Relaxed structures from a DFT study of interstitial H near the interface of Si3N4 on Si(001)

They can include metastable forms and reference structures, such as a clean host or a free molecule. Learned potentials proposed many of the starting structures, and made any amorphous part.

A periodic cell (H37N144Si326, charge +1), relaxed in HSE06:
507
Lattice="11.5491 11.5491 0 -11.5491 11.5491 0 0.5542 0.4135 28.1478" pbc="T T T"
Si -4.994 8.948 0.025
Si 6.557 8.954 0.025
N -4.681 15.084 0.036
N 6.861 15.102 0.028
N -0.138 5.035 0.092
N -5.008 10.634 0.118
N 6.58 10.647 0.124
N -0.138 16.558 0.111
H 0.115 6.001 0.258
H 0.113 17.522 0.287
N -7.506 15.493 0.468
N 4.041 15.496 0.469
N -7.404 11.761 0.576
N 4.158 11.761 0.571
Si 9.784 12.223 0.585
Si -1.842 12.005 0.799
Si -1.829 19.992 0.934
Si -1.626 4.599 0.963
Si -1.835 8.485 0.96
Si -1.624 16.093 0.979
Si 2.488 3.47 1.146
Si 2.489 15.008 1.145
Si -9.005 11.518 1.247
Si 2.547 11.515 1.236
Si -5.905 15.349 1.214
Si 5.641 15.363 1.213
Si 2.819 7.722 1.345
Si 2.832 19.256 1.349
Si -5.912 11.407 1.411
Si 5.647 11.415 1.407
Si 5.215 7.829 1.546
Si -6.326 7.832 1.556
Si -1.59 2.44 2.222
H 9.503 11.374 2.177
Si -1.585 13.911 2.224
Si 2.13 5.66 2.352
Si -1.773 6.41 2.38
Si 2.136 17.199 2.357
Si -1.769 17.925 2.388
Si -5.656 5.809 2.517
Si -1.913 10.21 2.487
Si -5.66 17.354 2.511
Si -9.357 9.623 2.586
Si 2.166 9.636 2.584
Si -5.558 13.461 2.574
Si 5.983 13.47 2.568
Si 9.681 9.914 2.702
Si -9.271 13.357 2.704
Si 2.271 13.35 2.704
Si -5.822 9.676 2.935
Si 5.712 9.671 2.924
Si 0.188 6.053 3.704
Si -3.515 13.699 3.728
Si 8.022 13.707 3.722
Si 0.198 17.589 3.713
Si 0.209 2.142 3.78
Si -3.667 6.049 3.776
Si 0.101 9.878 3.772
Si 0.204 13.688 3.79
Si -3.675 17.588 3.781
Si 3.972 5.767 3.891
Si 3.976 17.314 3.896
Si 0.194 21.377 3.871
Si -3.716 9.845 3.959
Si 7.77 9.794 4.045
Si -7.397 13.474 4.062
Si 4.146 13.474 4.06
Si -7.69 9.729 4.235
Si 3.843 9.73 4.226
Si -3.615 4.076 5.122
Si 0.18 4.104 5.112
Si 0.17 7.922 5.148
Si -3.619 15.614 5.124
Si 0.185 15.643 5.12
Si 0.167 0.229 5.214
Si -3.69 7.883 5.248
Si -3.653 11.812 5.234
Si 0.168 11.767 5.199
Si 7.904 11.815 5.237
Si 0.196 19.418 5.204
Si 3.952 7.692 5.322
Si 7.84 7.831 5.3
Si -7.499 15.471 5.306
Si 4.052 15.469 5.307
Si 3.96 19.239 5.327
Si -7.538 11.668 5.502
Si 4.009 11.666 5.497
Si -1.718 4.05 6.522
Si -1.72 15.597 6.524
Si 2.065 4.025 6.564
Si -5.611 7.832 6.607
Si 2.024 7.842 6.617
Si 5.912 7.815 6.633
Si -1.736 7.853 6.559
Si -1.737 11.721 6.606
Si 9.812 11.72 6.618
Si -5.529 15.571 6.568
Si 2.069 15.571 6.571
Si 6.023 15.571 6.565
Si -1.734 19.39 6.583
Si -5.532 11.728 6.694
Si 2.016 11.746 6.692
Si 6.014 11.727 6.691
Si -9.527 11.751 6.7
Si 2.052 19.373 6.651
Si -1.736 2.147 7.927
Si -1.735 5.943 7.941
Si -1.736 13.691 7.924
Si 2.042 2.153 7.995
Si -5.575 5.923 7.965
Si 2.054 5.926 7.962
Si -5.574 9.749 7.982
Si 5.974 9.748 7.984
Si -9.478 9.763 7.986
Si -1.741 9.762 7.958
Si 2.07 9.762 7.979
Si -5.57 13.689 7.988
Si 2.042 13.694 7.992
Si 5.98 13.689 7.986
Si -5.588 17.459 7.982
Si -1.734 17.478 7.957
Si 2.068 17.459 7.984
Si -1.74 21.307 7.968
Si -3.659 5.941 9.318
Si 0.163 5.927 9.341
Si 4.002 5.944 9.298
Si -3.662 9.734 9.345
Si -7.526 9.769 9.313
Si 4.019 9.769 9.312
Si -7.538 13.699 9.303
Si -3.639 13.694 9.323
Si 4.011 13.696 9.3
Si 7.91 13.694 9.324
Si -3.663 17.486 9.326
Si 4.021 17.493 9.3
Si 0.139 2.145 9.355
Si 0.17 9.74 9.356
Si 7.884 9.732 9.35
Si 0.139 13.693 9.354
Si 0.168 17.47 9.351
Si 0.172 21.288 9.362
Si -7.53 11.729 10.601
Si -3.657 11.727 10.607
Si 0.168 11.719 10.63
Si 4.018 11.728 10.601
Si 7.892 11.727 10.609
Si 11.718 11.72 10.633
Si -3.668 4.061 10.721
Si 0.167 4.057 10.747
Si 3.996 4.062 10.693
Si -3.676 7.813 10.744
Si 4.015 7.84 10.704
Si -3.669 15.606 10.726
Si 4.005 15.609 10.692
Si -3.678 19.36 10.748
Si 4.018 19.389 10.705
Si 0.179 7.812 10.75
Si 0.168 15.6 10.751
Si 0.18 19.359 10.755
Si -5.598 11.768 11.926
Si 5.95 11.766 11.926
Si -9.444 11.749 11.961
Si -1.75 11.667 11.969
Si 2.104 11.749 11.96
Si 9.799 11.668 11.97
Si -1.752 4.068 12.094
Si 2.108 4.074 12.103
Si -5.629 7.824 12.105
Si -1.752 7.78 12.111
Si 2.119 7.826 12.125
Si 5.917 7.823 12.105
Si -5.635 15.629 12.05
Si -1.751 15.615 12.097
Si 2.113 15.622 12.101
Si 5.919 15.627 12.051
Si -1.752 19.328 12.113
Si 2.122 19.374 12.126
Si -5.57 9.866 13.28
Si 2.075 9.852 13.332
Si 5.979 9.865 13.28
Si -1.741 13.603 13.27
Si 9.808 13.605 13.269
Si -5.666 13.67 13.317
Si 5.885 13.669 13.318
Si 2.076 21.401 13.332
Si 2.146 2.098 13.356
Si -1.753 9.755 13.356
Si 9.796 9.755 13.358
Si 2.148 13.646 13.356
Si -1.748 5.915 13.595
Si 2.139 5.927 13.604
Si 5.882 5.908 13.566
Si -1.747 17.463 13.597
Si 2.141 17.474 13.604
Si 5.883 17.458 13.565
Si -3.694 13.568 14.529
Si 7.857 13.567 14.53
Si 0.179 2.021 14.594
Si -7.501 10.018 14.571
Si 4.047 10.018 14.571
Si 0.18 13.57 14.593
Si -3.685 9.737 14.681
Si 7.864 9.736 14.681
Si 0.159 9.776 14.713
Si 0.159 21.325 14.714
Si -7.524 13.738 14.791
Si 4.027 13.738 14.791
Si -3.736 5.844 14.924
Si -3.737 17.392 14.924
Si 0.211 5.922 14.987
Si 0.212 17.47 14.987
Si 4.024 5.921 15.115
Si 4.026 17.47 15.115
Si -3.7 11.721 15.924
Si 7.85 11.72 15.924
Si -7.433 8.217 15.972
Si 4.115 8.217 15.973
Si 0.095 11.724 16.017
Si 11.644 11.724 16.018
Si 0.171 3.788 16.097
Si -3.776 7.867 16.149
Si 7.773 7.866 16.15
Si -7.536 11.826 16.126
Si 4.014 11.825 16.126
Si -3.684 15.286 16.079
Si 0.172 15.337 16.096
Si 7.866 15.286 16.079
Si 0.288 7.978 16.244
Si 0.289 19.526 16.245
Si -7.553 15.352 16.572
Si 3.996 15.351 16.572
H -1.931 9.809 17.121
H 9.618 9.808 17.125
Si -1.75 3.15 17.28
Si -1.805 8.318 17.303
Si -1.861 12.23 17.276
Si 9.689 12.229 17.277
Si -1.75 14.699 17.28
Si -1.805 19.866 17.304
Si 2.352 8.681 17.393
Si -5.521 11.703 17.387
Si 6.03 11.701 17.387
Si -9.557 11.788 17.395
Si 1.992 11.788 17.395
Si 2.353 20.23 17.393
Si -5.645 8.531 17.461
Si 5.904 8.529 17.46
Si -5.38 14.763 17.645
Si 6.17 14.762 17.645
Si 1.813 3.309 17.73
Si 1.813 14.857 17.73
N -5.466 10.133 18.169
N 6.084 10.131 18.169
N -9.438 10.247 18.252
N 2.111 10.247 18.252
N 1.629 1.642 18.473
N 2.77 7.435 18.543
N -5.27 13.101 18.456
N 6.282 13.1 18.455
N 1.63 13.191 18.473
N 2.771 18.985 18.544
N -5.9 7.38 18.737
N 5.649 7.378 18.736
H -5.169 6.68 18.811
H 6.374 6.669 18.799
N -1.739 3.992 18.869
N 1.342 4.522 18.939
H 0.038 7.192 18.883
H -4.727 10.095 18.879
H 6.822 10.092 18.88
N -1.739 15.541 18.868
N -4.895 15.882 18.94
N 6.654 15.88 18.941
N 1.341 16.072 18.938
H 0.039 18.744 18.884
N 4.022 5.1 19.432
Si 4.176 6.834 19.405
N -0.409 9.887 19.43
Si -1.609 11.153 19.39
Si 9.942 11.152 19.39
N 4.021 16.649 19.431
Si 4.177 18.383 19.405
N -0.407 21.436 19.432
Si 1.357 7.335 19.532
Si 1.358 18.885 19.533
Si -1.718 8.717 19.612
Si -1.715 20.264 19.612
Si -3.317 4.067 19.667
Si -3.317 15.615 19.665
Si -0.213 4.244 19.754
Si 1.251 10.15 19.783
Si -0.213 15.793 19.753
Si 1.253 21.699 19.784
Si 0.791 1.367 20.039
Si 0.791 12.916 20.039
N -2.785 10.078 20.117
N 8.766 10.076 20.117
N -0.867 12.417 20.212
N 10.683 12.415 20.216
Si -5.13 13.247 20.214
Si 6.421 13.247 20.212
Si -6.173 15.854 20.185
Si 5.375 15.853 20.184
Si 2.475 4.898 20.259
Si 2.475 16.446 20.258
H -1.486 13.196 20.405
H 10.063 13.195 20.4
N 1.636 8.732 20.543
N 1.639 20.282 20.545
N -3.721 14.177 20.613
N 7.829 14.177 20.615
N 0.51 2.923 20.653
N -6.439 14.261 20.702
N 5.109 14.258 20.698
N 0.512 14.473 20.653
N 1.745 6.334 20.812
N -9.945 11.538 20.798
N 1.602 11.537 20.798
N 1.745 17.883 20.812
H -7.544 10.237 20.887
H 4.001 10.243 20.881
N -2.241 7.768 20.986
H -5.408 8.68 21.042
H 6.143 8.675 21.037
N -2.239 19.316 20.989
N -3.149 5.053 21.08
N -3.149 16.602 21.078
N 4.156 7.172 21.18
N 4.157 18.719 21.181
N -0.595 5.063 21.265
N -0.595 16.612 21.263
Si 2.579 7.723 21.524
N -5.549 12.125 21.507
N 6 12.124 21.506
Si 2.581 19.271 21.524
H -5.024 5.79 21.597
Si -3.186 9.226 21.594
Si 8.363 9.223 21.591
H -5.023 17.343 21.597
Si -1.947 6.155 21.678
N -4.911 9.24 21.731
N 6.637 9.237 21.727
N -5.762 16.657 21.659
N 5.785 16.653 21.66
Si -1.947 17.7 21.678
N 3.097 4.38 21.808
N 3.095 15.927 21.807
N -7.549 10.408 21.892
N 3.998 10.408 21.887
Si -0.296 3.486 22.037
Si -0.296 15.034 22.037
Si -3.239 15.144 21.988
Si 8.31 15.144 21.988
Si 4.289 5.705 22.203
Si -8.887 11.483 22.22
Si 2.658 11.481 22.222
Si 4.887 13.349 22.15
Si -6.657 13.351 22.156
Si 4.287 17.25 22.203
Si -5.836 10.587 22.29
Si 5.71 10.584 22.282
N -1.76 2.775 22.379
N -8.371 13.132 22.36
N 3.174 13.131 22.357
N -1.76 14.322 22.374
H 0.052 8.738 22.465
H 0.055 20.288 22.463
Si 2.511 3.113 22.828
H -0.528 11.583 22.806
H 11.02 11.6 22.804
Si 2.507 14.661 22.828
N -0.237 7.962 23.047
N -0.234 19.516 23.05
N 2.415 8.087 23.11
N 2.415 19.633 23.111
N 0.828 3.047 23.211
N -2.572 9.549 23.226
N 8.977 9.548 23.226
N 0.825 14.601 23.213
N -2.267 6.428 23.411
N -2.262 17.974 23.413
N -3.542 15.363 23.7
N 8.005 15.365 23.701
Si -1.728 8.092 23.819
N -9.453 10.852 23.798
N 2.095 10.851 23.798
N -0.659 11.539 23.814
N 10.89 11.546 23.813
N -6.108 13.582 23.819
N 5.439 13.584 23.812
Si -1.727 19.637 23.814
N 4.228 5.945 23.912
Si 1.113 7.435 23.931
N -3.323 12.5 23.867
N 8.228 12.503 23.873
Si -2.435 13.967 23.898
Si 9.114 13.974 23.903
N 4.22 17.493 23.911
Si 1.113 18.98 23.932
N -5.487 10.826 24.002
N 6.062 10.823 23.996
N 1.378 5.795 24.093
N 1.366 17.342 24.105
H 4.426 7.934 24.241
Si -2.319 11.086 24.18
Si 9.231 11.086 24.171
H 4.431 19.482 24.242
Si 2.664 9.262 24.305
Si 2.671 20.811 24.302
N 3.08 3.524 24.376
Si -4.958 12.434 24.446
Si 6.584 12.432 24.431
N 3.079 15.073 24.373
Si -3.159 5.338 24.467
H 0.614 5.277 24.51
H 0.606 16.829 24.539
Si -3.15 16.877 24.474
Si 2.84 5.201 24.744
N -7.249 8.835 24.688
N 4.297 8.835 24.69
Si 2.833 16.747 24.746
Si 0.45 2.758 24.835
Si 0.8 11.55 24.769
Si 0.445 14.303 24.837
Si 0.803 23.103 24.761
N -4.512 6.297 24.888
N -4.501 17.843 24.893
Si 5.497 5.638 25.016
Si 5.489 17.187 25.016
N -1.261 2.543 25.071
N -1.262 14.077 25.065
Si -7.083 14.34 25.069
Si 4.463 14.34 25.065
N 1.404 8.448 25.317
Si -5.988 9.776 25.282
Si 5.56 9.774 25.277
N 1.407 19.998 25.317
N 1.288 1.492 25.544
N -1.451 8.408 25.545
N 1.295 13.041 25.534
N -1.449 19.954 25.545
N -6.315 15.687 25.789
N 5.23 15.686 25.789
N 0.417 4.102 25.894
N -2.745 10.84 25.855
N 8.811 10.835 25.851
N 0.403 15.637 25.908
N -2.43 4.913 26.006
N -2.428 16.444 26.012
N 0.342 10.725 26.142
N 0.338 22.273 26.134
Si -1.224 3.77 26.229
Si 0.111 9.05 26.249
N 6.562 12.546 26.176
N -4.976 12.556 26.191
Si -1.238 15.279 26.248
Si 0.11 20.596 26.233
N -4.569 8.841 26.281
N 6.993 8.839 26.283
Si -2.729 9.229 26.348
Si 8.819 9.223 26.345
N -7.624 13.276 26.321
N 3.924 13.27 26.31
Si -4.786 7.077 26.439
Si 6.775 7.069 26.443
N 2.825 5.337 26.488
N -6.798 10.575 26.522
N 4.769 10.562 26.535
N 2.816 16.883 26.489
N 5.2 6.516 26.567
N 5.19 18.064 26.564
Si -9.239 13.273 26.943
Si 2.307 13.264 26.94
H -7.507 10.027 26.988
H 4.039 10.024 26.979
Si -3.552 11.936 27.033
Si 7.98 11.926 26.995
Si -6.51 12.175 27.003
Si 5.03 12.173 26.996
Si 4.449 5.06 27.07
Si 4.441 16.608 27.069
Si 1.429 4.582 27.159
Si 1.425 16.117 27.164
H -1.251 3.321 27.626
H -1.301 14.803 27.634
Si -2.971 5.104 27.671
N -3.768 6.598 27.693
Si -2.963 16.634 27.678
N -3.756 18.135 27.696
Si 0.445 11.081 27.82
N 9.006 12.913 27.836
Si 0.466 22.609 27.802
N 2.057 3.185 27.944
N -2.523 12.871 27.91
N 2.071 14.728 27.941
N 0.048 9.26 28.017
N -9.534 11.893 28.012
N 2.035 11.884 27.998
N 0.052 20.821 28.016
H -3.167 7.332 28.057
H 2.992 8.315 28.064
N -2.71 9.004 28.057
N 8.847 9.009 28.059
H -3.789 14.53 28.125
H 7.731 14.547 28.087
H -3.165 18.863 28.079
H 2.994 19.865 28.072
